Relaxed structures: R-3m Sb2Te2Se(0001) on P21 HfZrO4(001) [ferroelectric hafnia (100)]

5 cells of Sb2Te2Se(0001) on 3 of HfZrO4(001), with [10-10] along [110]; the film is strained by +2.1% and −1.8% in the plane and +0.2% along its normal. The learned potential PET-MAD placed the film on the substrate, for up to three pairs of terminations. DFT then relaxed up to 6 Å on each side of the interface, with the rest of the substrate held and the rest of the film rigid, and the same atoms of each slab alone.

The interface (24 Hf, 96 O, 30 Sb, 15 Se, 30 Te and 24 Zr atoms), relaxed in r2SCAN+rVV10:
219
Lattice="5.0394 5.0603 0 -10.0787 5.0603 0 0 0 64" pbc="T T F"
O -0.033 1.251 6.771
O -5.072 6.311 6.771
O -0.033 6.311 6.771
O -7.528 3.938 6.946
O -2.488 3.938 6.946
O 2.551 3.938 6.946
Zr -1.22 2.526 7.729
Zr -6.26 7.587 7.729
Zr -1.22 7.587 7.729
Zr -8.858 5.111 7.88
Zr -3.819 5.111 7.88
Zr 1.22 5.111 7.88
O -2.753 1.614 8.582
O -7.792 6.674 8.582
O -2.753 6.674 8.582
O -5.121 3.786 8.852
O -0.081 3.786 8.852
O -5.121 8.847 8.852
O -0.124 1.265 9.376
O -5.163 6.325 9.376
O -0.124 6.325 9.376
O -7.767 4.186 9.7
O -2.727 4.186 9.7
O 2.312 4.186 9.7
Hf -3.839 2.529 10.307
Hf 1.201 2.529 10.307
Hf -3.839 7.589 10.307
Hf -6.219 5.081 10.624
Hf -1.18 5.081 10.624
Hf 3.86 5.081 10.624
O -2.212 1.747 11.2
O -7.251 6.807 11.2
O -2.212 6.807 11.2
O -4.85 3.791 11.61
O 0.189 3.791 11.61
O -4.85 8.852 11.61
O 0.182 1.266 11.927
O -4.858 6.327 11.927
O 0.182 6.327 11.927
O -7.185 4.362 12.413
O -2.145 4.362 12.413
O 2.894 4.362 12.413
Zr -1.181 2.51 12.944
Zr -6.22 7.57 12.944
Zr -1.181 7.57 12.944
Zr -8.904 5.04 13.274
Zr -3.864 5.04 13.274
Zr 1.175 5.04 13.274
O -2.9 1.832 13.804
O -7.939 6.892 13.804
O -2.9 6.892 13.804
O -5.237 3.784 14.347
O -0.197 3.784 14.347
O -5.237 8.844 14.347
O -0.206 1.252 14.517
O -5.246 6.313 14.517
O -0.206 6.313 14.517
O -7.906 4.335 15.042
O -2.866 4.335 15.042
O 2.173 4.335 15.042
Hf -3.876 2.516 15.564
Hf 1.164 2.516 15.564
Hf -3.876 7.576 15.564
Hf -6.208 5.046 15.9
Hf -1.168 5.046 15.9
Hf 3.871 5.046 15.9
O -2.177 1.805 16.422
O -7.217 6.865 16.422
O -2.177 6.865 16.422
O -4.837 3.782 16.947
O 0.202 3.782 16.947
O -4.837 8.843 16.947
O 0.193 1.254 17.117
O -4.846 6.314 17.117
O 0.193 6.314 17.117
O -7.183 4.362 17.66
O -2.144 4.362 17.66
O 2.895 4.362 17.66
Zr -1.18 2.51 18.19
Zr -6.219 7.57 18.19
Zr -1.18 7.57 18.19
Zr -8.902 5.04 18.52
Zr -3.863 5.04 18.52
Zr 1.176 5.04 18.52
O -2.899 1.832 19.051
O -7.938 6.892 19.051
O -2.899 6.892 19.051
O -5.236 3.784 19.594
O -0.196 3.784 19.594
O -5.236 8.844 19.594
O -0.205 1.252 19.764
O -5.245 6.313 19.764
O -0.205 6.313 19.764
O -7.905 4.335 20.289
O -2.865 4.335 20.289
O 2.174 4.335 20.289
Hf -3.874 2.516 20.811
Hf 1.165 2.516 20.811
Hf -3.874 7.576 20.811
Hf -6.206 5.046 21.146
Hf -1.167 5.046 21.146
Hf 3.872 5.046 21.146
O -2.176 1.805 21.669
O -7.216 6.865 21.669
O -2.176 6.865 21.669
O -4.841 3.791 22.15
O 0.2 3.791 22.151
O -4.84 8.852 22.151
O -4.869 6.315 22.447
O 0.17 1.254 22.451
O 0.17 6.314 22.455
O -7.205 4.312 22.891
O -2.167 4.309 22.884
O 2.873 4.311 22.893
Zr -1.194 2.536 23.472
Zr -6.23 7.597 23.474
Zr -1.194 7.596 23.475
Zr -8.873 5.042 23.767
Zr -3.836 5.038 23.76
Zr 1.206 5.039 23.77
O -2.805 1.702 24.357
O -7.845 6.767 24.358
O -2.805 6.762 24.355
O -5.137 3.771 24.723
O -0.097 3.77 24.724
O -5.133 8.832 24.724
O -0.114 1.223 25.263
O -5.155 6.287 25.256
O -0.113 6.281 25.28
O -7.739 4.111 25.518
O -2.706 4.107 25.488
O 2.335 4.116 25.523
Hf -3.805 2.558 26.171
Hf 1.228 2.554 26.174
Hf -3.808 7.614 26.169
Hf -6.233 5.021 26.393
Hf -1.211 4.996 26.388
Hf 3.844 5.018 26.401
O -2.479 1.389 27.088
O -7.527 6.44 27.085
O -2.49 6.428 27.08
O -5.025 3.731 27.296
O -0.013 3.704 27.295
O -5.042 8.767 27.296
Te 0.449 0.805 29.815
Te -2.533 3.832 29.819
Te -5.542 6.779 29.834
Te 1.518 4.822 29.854
Te -1.567 7.856 29.877
Sb -0.193 3.117 31.507
Sb -3.237 6.152 31.542
Sb 3.819 4.159 31.583
Sb -7.229 5.119 31.586
Sb 0.799 7.156 31.603
Se -1.915 1.359 33.325
Se -4.979 4.41 33.343
Se 2.12 2.419 33.366
Se -0.877 5.46 33.367
Se -3.933 8.472 33.379
Sb 0.406 0.675 35.137
Sb -2.617 3.711 35.137
Sb 1.414 4.723 35.137
Sb -5.641 6.747 35.137
Sb -1.609 7.759 35.137
Te -0.278 3.02 36.871
Te 3.753 4.032 36.871
Te -7.334 5.045 36.871
Te -3.302 6.057 36.871
Te 0.729 7.069 36.871
Te -1.92 1.389 40.001
Te 2.111 2.401 40.001
Te -4.944 4.426 40.001
Te -0.912 5.438 40.001
Te -3.936 8.474 40.001
Sb 0.417 0.7 41.733
Sb -2.606 3.736 41.733
Sb 1.425 4.748 41.733
Sb -5.63 6.772 41.733
Sb -1.598 7.784 41.733
Se -0.26 3.047 43.516
Se 3.771 4.059 43.516
Se -7.315 5.072 43.516
Se -3.284 6.084 43.516
Se 0.748 7.096 43.516
Sb -1.945 1.349 45.299
Sb 2.086 2.362 45.299
Sb -4.969 4.386 45.299
Sb -0.937 5.398 45.299
Sb -3.961 8.434 45.299
Te 0.393 0.659 47.034
Te -2.63 3.695 47.034
Te 1.401 4.707 47.034
Te -5.654 6.731 47.034
Te -1.622 7.743 47.034
Te -0.24 3.076 50.163
Te 3.791 4.088 50.163
Te -7.295 5.1 50.163
Te -3.264 6.112 50.163
Te 0.767 7.124 50.163
Sb -1.934 1.374 51.895
Sb 2.097 2.386 51.895
Sb -4.958 4.41 51.895
Sb -0.926 5.422 51.895
Sb -3.95 8.459 51.895
Se 0.387 0.659 53.686
Se -2.637 3.695 53.686
Se 1.395 4.707 53.686
Se -5.66 6.731 53.686
Se -1.629 7.743 53.686
Sb -0.299 2.995 55.485
Sb 3.732 4.007 55.485
Sb -7.354 5.019 55.485
Sb -3.323 6.032 55.485
Sb 0.709 7.044 55.485
Te -2 1.287 57.208
Te 2.031 2.299 57.208
Te -5.024 4.323 57.208
Te -0.992 5.335 57.208
Te -4.016 8.371 57.208

The strained slab of R-3m Sb2Te2Se(0001) alone (30 Sb, 15 Se and 30 Te atoms), relaxed in r2SCAN+rVV10:
75
Lattice="5.0394 5.0603 0 -10.0787 5.0603 0 0 0 40.96" pbc="T T F"
Te 0.485 0.771 6.793
Te -2.538 3.807 6.794
Te 1.492 4.819 6.791
Te -5.559 6.846 6.793
Te -1.531 7.855 6.794
Sb -0.208 3.11 8.514
Sb 3.821 4.122 8.513
Sb -7.263 5.133 8.515
Sb -3.232 6.145 8.514
Sb 0.798 7.155 8.513
Se -1.903 1.395 10.307
Se 2.129 2.407 10.309
Se -4.925 4.428 10.307
Se -0.898 5.442 10.307
Se -3.919 8.478 10.309
Sb 0.414 0.678 12.098
Sb -2.61 3.714 12.098
Sb 1.422 4.726 12.098
Sb -5.633 6.75 12.098
Sb -1.602 7.763 12.098
Te -0.271 3.024 13.832
Te 3.76 4.036 13.832
Te -7.326 5.048 13.832
Te -3.295 6.06 13.832
Te 0.737 7.072 13.832
Te -1.913 1.393 16.962
Te 2.119 2.405 16.962
Te -4.936 4.429 16.962
Te -0.905 5.441 16.962
Te -3.929 8.477 16.962
Sb 0.425 0.703 18.694
Sb -2.599 3.739 18.694
Sb 1.433 4.751 18.694
Sb -5.622 6.775 18.694
Sb -1.591 7.787 18.694
Se -0.253 3.051 20.477
Se 3.778 4.063 20.477
Se -7.308 5.075 20.477
Se -3.277 6.087 20.477
Se 0.755 7.099 20.477
Sb -1.938 1.353 22.26
Sb 2.094 2.365 22.26
Sb -4.962 4.389 22.26
Sb -0.93 5.401 22.26
Sb -3.954 8.437 22.26
Te 0.401 0.662 23.995
Te -2.623 3.698 23.995
Te 1.409 4.71 23.995
Te -5.647 6.735 23.995
Te -1.615 7.747 23.995
Te -0.233 3.079 27.125
Te 3.798 4.091 27.125
Te -7.288 5.104 27.125
Te -3.257 6.116 27.125
Te 0.775 7.128 27.125
Sb -1.927 1.378 28.856
Sb 2.105 2.39 28.856
Sb -4.95 4.414 28.856
Sb -0.919 5.426 28.856
Sb -3.943 8.462 28.856
Se 0.394 0.662 30.647
Se -2.629 3.698 30.647
Se 1.402 4.71 30.647
Se -5.653 6.735 30.647
Se -1.622 7.747 30.647
Sb -0.292 2.999 32.446
Sb 3.739 4.011 32.446
Sb -7.347 5.023 32.446
Sb -3.316 6.035 32.446
Sb 0.716 7.047 32.446
Te -1.993 1.29 34.169
Te 2.038 2.302 34.169
Te -5.017 4.326 34.169
Te -0.985 5.338 34.169
Te -4.009 8.374 34.169

The interface (24 Hf, 96 O, 30 Sb, 15 Se, 30 Te and 24 Zr atoms), relaxed in r2SCAN+rVV10:
219
Lattice="5.0394 5.0603 0 -10.0787 5.0603 0 0 0 64" pbc="T T F"
O 0.007 1.216 6.772
O -5.032 6.276 6.772
O 0.007 6.276 6.772
O -7.593 3.902 6.962
O -2.554 3.902 6.962
O 2.485 3.902 6.962
Hf -3.832 2.496 7.701
Hf 1.207 2.496 7.701
Hf -3.832 7.556 7.701
Hf -6.269 5.092 7.883
Hf -1.23 5.092 7.883
Hf 3.809 5.092 7.883
O -2.33 1.572 8.568
O -7.369 6.633 8.568
O -2.33 6.633 8.568
O -4.938 3.769 8.809
O 0.101 3.769 8.809
O -4.938 8.83 8.809
O 0.096 1.246 9.355
O -4.943 6.306 9.355
O 0.096 6.306 9.355
O -7.303 4.206 9.697
O -2.263 4.206 9.697
O 2.776 4.206 9.697
Zr -1.208 2.51 10.312
Zr -6.247 7.57 10.312
Zr -1.208 7.57 10.312
Zr -8.889 5.065 10.603
Zr -3.85 5.065 10.603
Zr 1.189 5.065 10.603
O -2.867 1.769 11.193
O -7.906 6.83 11.193
O -2.867 6.83 11.193
O -5.218 3.786 11.626
O -0.178 3.786 11.626
O -5.218 8.846 11.626
O -0.197 1.26 11.931
O -5.236 6.321 11.931
O -0.196 6.321 11.931
O -7.907 4.335 12.409
O -2.868 4.335 12.409
O 2.172 4.335 12.409
Hf -3.877 2.516 12.931
Hf 1.163 2.516 12.931
Hf -3.877 7.576 12.931
Hf -6.209 5.046 13.267
Hf -1.169 5.046 13.267
Hf 3.87 5.046 13.267
O -2.178 1.805 13.789
O -7.218 6.865 13.789
O -2.179 6.865 13.789
O -4.838 3.782 14.314
O 0.201 3.782 14.314
O -4.838 8.843 14.314
O 0.192 1.254 14.484
O -4.847 6.314 14.484
O 0.192 6.314 14.484
O -7.185 4.362 15.027
O -2.145 4.362 15.027
O 2.894 4.362 15.027
Zr -1.181 2.51 15.557
Zr -6.22 7.57 15.557
Zr -1.181 7.57 15.557
Zr -8.904 5.04 15.887
Zr -3.864 5.04 15.887
Zr 1.175 5.04 15.887
O -2.9 1.832 16.418
O -7.939 6.892 16.418
O -2.9 6.892 16.418
O -5.237 3.784 16.961
O -0.197 3.784 16.961
O -5.237 8.844 16.961
O -0.206 1.252 17.13
O -5.246 6.313 17.13
O -0.206 6.313 17.13
O -7.906 4.335 17.656
O -2.866 4.335 17.656
O 2.173 4.335 17.656
Hf -3.876 2.516 18.178
Hf 1.164 2.516 18.178
Hf -3.876 7.576 18.178
Hf -6.208 5.046 18.513
Hf -1.168 5.046 18.513
Hf 3.871 5.046 18.513
O -2.177 1.805 19.035
O -7.217 6.865 19.035
O -2.177 6.865 19.035
O -4.837 3.782 19.561
O 0.202 3.782 19.561
O -4.837 8.843 19.561
O 0.193 1.254 19.731
O -4.846 6.314 19.731
O 0.193 6.314 19.731
O -7.183 4.362 20.273
O -2.144 4.362 20.273
O 2.895 4.362 20.273
Zr -1.18 2.51 20.804
Zr -6.219 7.57 20.804
Zr -1.18 7.57 20.804
Zr -8.902 5.04 21.134
Zr -3.863 5.04 21.134
Zr 1.176 5.04 21.134
O -2.899 1.832 21.665
O -7.938 6.892 21.665
O -2.899 6.892 21.665
O -5.23 3.792 22.155
O -0.188 3.791 22.151
O -5.229 8.853 22.152
O -0.187 1.253 22.468
O -5.222 6.314 22.472
O -0.189 6.311 22.463
O -7.878 4.29 22.882
O -2.839 4.281 22.883
O 2.199 4.289 22.885
Hf 1.182 2.541 23.45
Hf -3.854 7.607 23.448
Hf -3.86 2.537 23.452
Hf -6.235 5.047 23.777
Hf -1.203 5.044 23.768
Hf 3.839 5.048 23.775
O -2.289 6.732 24.346
O -2.286 1.676 24.363
O -7.32 6.741 24.355
O -4.908 3.782 24.705
O 0.118 3.775 24.701
O -4.922 8.831 24.706
O 0.097 1.229 25.228
O 0.09 6.294 25.212
O -4.957 6.278 25.255
O -7.331 4.143 25.485
O -2.285 4.155 25.512
O 2.752 4.154 25.499
Zr -1.199 2.581 26.178
Zr -6.274 7.623 26.178
Zr -1.244 7.609 26.169
Zr -8.866 5.018 26.368
Zr -3.844 5.005 26.389
Zr 1.227 5.065 26.364
O -2.546 1.433 27.107
O -7.612 6.461 27.105
O -2.584 6.477 27.099
O -5.043 3.691 27.296
O 0.053 3.762 27.295
O -5.025 8.798 27.3
Te 0.283 6.132 29.843
Te -0.704 2.012 29.887
Te -7.774 4.11 29.85
Te -3.742 5.133 29.89
Te -6.819 8.162 29.899
Sb -5.427 3.422 31.565
Sb -1.377 4.428 31.596
Sb 2.629 5.43 31.596
Sb -8.462 6.444 31.594
Sb -4.429 7.484 31.596
Se -3.135 2.712 33.383
Se 0.879 3.692 33.386
Se -6.125 5.715 33.382
Se -2.119 6.721 33.359
Se -5.164 9.758 33.386
Sb -0.809 1.97 35.16
Sb -7.864 3.994 35.16
Sb -3.833 5.007 35.16
Sb 0.199 6.019 35.16
Sb -6.857 8.043 35.16
Te -5.526 3.304 36.895
Te -1.494 4.316 36.895
Te 2.537 5.328 36.895
Te -8.549 6.34 36.895
Te -4.518 7.352 36.895
Te -3.136 2.685 40.025
Te 0.896 3.697 40.025
Te -6.16 5.721 40.025
Te -2.128 6.733 40.025
Te -5.152 9.769 40.025
Sb -0.798 1.995 41.757
Sb -7.853 4.019 41.757
Sb -3.822 5.031 41.757
Sb 0.209 6.043 41.757
Sb -6.846 8.068 41.757
Se -5.508 3.331 43.539
Se -1.476 4.343 43.539
Se 2.555 5.355 43.539
Se -8.531 6.367 43.539
Se -4.5 7.379 43.539
Sb -3.161 2.645 45.322
Sb 0.87 3.657 45.322
Sb -6.185 5.681 45.322
Sb -2.153 6.693 45.322
Sb -5.177 9.729 45.322
Te -0.822 1.955 47.057
Te -7.878 3.979 47.057
Te -3.846 4.991 47.057
Te 0.185 6.003 47.057
Te -6.87 8.027 47.057
Te -5.488 3.36 50.187
Te -1.456 4.372 50.187
Te 2.575 5.384 50.187
Te -8.511 6.396 50.187
Te -4.48 7.408 50.187
Sb -3.15 2.67 51.919
Sb 0.881 3.682 51.919
Sb -6.174 5.706 51.919
Sb -2.142 6.718 51.919
Sb -5.166 9.754 51.919
Se -0.829 1.955 53.71
Se -7.884 3.979 53.71
Se -3.853 4.991 53.71
Se 0.179 6.003 53.71
Se -6.876 8.027 53.71
Sb -5.547 3.279 55.509
Sb -1.515 4.291 55.509
Sb 2.516 5.303 55.509
Sb -8.57 6.315 55.509
Sb -4.539 7.327 55.509
Te -3.216 2.582 57.231
Te 0.815 3.594 57.231
Te -6.24 5.619 57.231
Te -2.208 6.631 57.231
Te -5.232 9.667 57.231
